Relaxed surfaces of ScVO4 (I41/a)

Miller indices refer to the conventional cell with roughly a = 4.8 Å, c = 10.7 Å. A slab's termination, or an adsorbate's site, needn't be the most stable one. Unless it was free, the lattice is the bulk crystal's, which may come from another functional.

A (114) slab (40 O, 10 Sc and 10 V atoms), relaxed in r2SCAN+rVV10:
60
Lattice="6.8439 0 0 3.4219 8.6467 0 0 0 25.3383" pbc="T T F"
O 4.177 7.089 7.145
O 2.096 0.936 7.245
O 7.931 7.162 7.293
O 2.635 4.915 7.803
V 2.66 6.577 7.779
Sc 5.991 7.618 7.96
V 1.164 1.483 8.544
O 6.296 1.798 8.498
O 7.281 4.419 9.095
Sc 4.348 1.909 9.169
O 2.327 2.541 9.347
O 1.272 0.045 9.419
O 7.382 8.509 9.44
O 4.574 3.939 9.452
O 2.821 6.755 9.531
O 5.667 6.457 9.779
Sc 2.495 4.671 9.888
V 5.992 4.758 10.038
V 7.704 7.718 10.956
Sc 4.236 7.618 11.101
O 4.143 1.853 11.231
O 7.942 5.985 11.192
O 9.114 8.473 11.544
O 6.35 3.934 11.561
O 1.025 1.251 11.683
O 3.989 5.523 11.659
O 2.225 3.629 11.862
O 6.295 8.04 11.925
V 2.556 1.974 12.07
Sc 6.004 2.035 12.373
Sc 7.684 4.945 12.965
V 4.288 5.007 13.268
O 3.971 7.587 13.413
O 4.618 3.352 13.476
O 2.855 1.457 13.679
O 5.819 5.73 13.655
O 7.337 3.046 13.778
O 7.995 7.154 13.794
O 5.746 0.995 14.146
O 2.701 5.128 14.107
Sc 6.029 8.009 14.237
V 9.406 7.91 14.382
V 7.696 2.222 15.301
Sc 4.349 2.309 15.45
O 1.177 0.523 15.559
O 4.023 0.226 15.807
O 2.27 3.042 15.886
O 5.572 6.936 15.919
O 2.884 7.118 15.899
O 4.517 4.44 15.991
O 6.407 2.562 16.243
Sc 2.496 5.071 16.169
O 7.391 5.182 16.841
V 5.68 5.498 16.794
Sc 4.275 8.01 17.379
O 4.209 2.066 17.535
V 4.184 0.403 17.559
O 9.179 8.465 18.046
O 4.748 6.044 18.094
O 6.089 8.538 18.194
